Relaxed point defects in MgSiGa2B4O12 (R-3)

Each is one defect in a periodic cell, named by the atoms that it adds and removes. Nearby atoms may have rearranged, and its site needn't be the most stable one. Unless it was free, the lattice is the bulk crystal's, which may come from another functional.

One O vacancy (B28Ga14Mg7O83Si7), relaxed in r2SCAN:
139
Lattice="-2.2732 -6.5621 9.5055 -6.8195 -1.3124 -9.5055 0 0 -28.5165" pbc="T T T"
B -6.833 -3.939 -32.225
O -5.132 -1.255 -32.241
Ga -6.811 -1.315 -30.817
O -5.908 -2.601 -29.803
B -4.542 -2.607 -29.813
O -3.855 -1.428 -29.827
Mg -6.817 -3.933 -28.505
O -7.716 -5.293 -27.202
O -5.222 -4.061 -27.197
O -2.959 -2.481 -27.211
O -5.458 -1.285 -27.208
B -2.268 -1.303 -27.209
O -0.895 -1.315 -27.196
Ga -6.779 -6.564 -26.19
Ga -4.553 -2.597 -26.225
O -8.507 -6.618 -24.801
O -6.024 -5.079 -24.802
O -3.655 -4.052 -24.79
B -6.819 -3.94 -24.797
O -6.228 -2.691 -24.796
O -1.68 -2.685 -24.803
O -3.739 -1.145 -24.807
Si -4.54 -5.239 -23.756
Si -2.28 -1.311 -23.771
B -6.818 -6.558 -22.735
O -5.435 -6.438 -22.729
O -7.613 -5.421 -22.735
O -3.062 -5.413 -22.709
O -5.13 -3.882 -22.719
B -4.537 -2.624 -22.716
O -3.155 -2.507 -22.724
O -5.334 -1.499 -22.683
O -0.8 -1.486 -22.73
Ga -6.806 -3.923 -21.309
Ga -2.273 -3.945 -21.291
O -8.409 -6.416 -20.356
O -3.862 -6.43 -20.303
O -5.91 -5.236 -20.321
B -4.543 -5.247 -20.31
O -3.857 -4.066 -20.303
O -6.153 -2.489 -20.296
O -1.587 -2.504 -20.314
O -3.634 -1.309 -20.318
B -2.27 -1.321 -20.331
Mg -6.822 -6.556 -19.022
Mg -4.544 -2.624 -19.004
O -7.603 -5.081 -17.785
O -5.223 -6.68 -17.717
O -2.96 -5.134 -17.687
B -2.265 -3.956 -17.689
B -6.873 -3.926 -17.73
O -5.509 -3.946 -17.711
O -2.937 -2.766 -17.699
O -5.252 -1.195 -17.696
O -0.68 -1.158 -17.697
Ga -4.575 -5.24 -16.717
Ga -2.266 -1.306 -16.721
O -3.66 -6.68 -15.291
B -6.844 -6.575 -15.284
B -2.281 -6.56 -15.288
O -6.249 -5.309 -15.319
O -3.756 -3.758 -15.301
O -5.929 -2.734 -15.302
O -1.382 -2.747 -15.3
B -4.548 -2.618 -15.295
O -3.959 -1.365 -15.297
O -8.187 -6.736 -15.227
Si -9.081 -7.858 -14.272
Si -6.837 -3.937 -14.275
Si -2.275 -3.934 -14.264
O -5.14 -6.501 -13.232
B -4.553 -5.243 -13.239
O -7.712 -5.119 -13.221
O -3.17 -5.119 -13.224
O -5.345 -4.106 -13.235
O -2.859 -2.565 -13.226
B -2.27 -1.304 -13.24
O -5.433 -1.189 -13.216
O -0.889 -1.187 -13.233
Ga -6.816 -6.57 -11.823
Ga -4.551 -2.62 -11.807
B -9.074 -7.849 -10.83
O -8.381 -6.68 -10.804
O -3.858 -6.701 -10.842
O -6.14 -5.122 -10.84
B -6.816 -3.936 -10.818
O -3.636 -3.908 -10.78
B -2.269 -3.924 -10.839
O -6.12 -2.759 -10.801
O -1.59 -2.736 -10.821
O -3.857 -1.177 -10.828
Mg -4.586 -5.305 -9.555
Mg -2.236 -1.182 -9.626
Mg -6.794 -1.325 -9.493
O -2.978 -5.359 -8.305
B -6.835 -6.578 -8.198
O -5.47 -6.59 -8.215
B -2.276 -6.527 -8.213
O -7.502 -5.386 -8.202
O -5.237 -3.844 -8.211
O -5.052 -1.505 -8.198
O -0.747 -1.431 -8.208
B -4.49 -2.724 -8.141
Ga -2.567 -3.629 -7.737
Ga -6.841 -3.957 -7.19
Ga -0.015 -0.005 -7.201
O -8.302 -6.39 -5.784
O -3.756 -6.374 -5.805
O -5.946 -5.371 -5.795
B -4.553 -5.236 -5.774
O -6.029 -2.443 -5.795
O -3.639 -1.425 -5.807
B -2.25 -1.296 -5.752
O -4.01 -3.979 -5.739
O -1.455 -2.4 -5.747
Si -6.82 -6.561 -4.756
Si -4.544 -2.633 -4.754
O -5.342 -6.732 -3.73
O -7.415 -5.197 -3.709
O -2.865 -5.185 -3.708
B -2.274 -3.929 -3.743
O -5.453 -3.812 -3.684
O -3.073 -2.792 -3.713
O -0.582 -1.243 -3.688
Ga -4.543 -5.197 -2.329
Ga -2.262 -1.308 -2.287
O -3.62 -6.51 -1.363
O -8.173 -6.557 -1.288
B -6.809 -6.55 -1.312
O -6.116 -5.376 -1.306
O -3.867 -3.792 -1.292
O -1.36 -2.61 -1.293
Mg -2.27 -3.928 -0.001
O -5.22 -6.433 1.29
O -3.174 -5.251 1.304
B -4.537 -5.241 1.309
O -3.953 -6.587 3.724
B -2.275 -3.94 3.726
B -2.271 -6.555 5.801
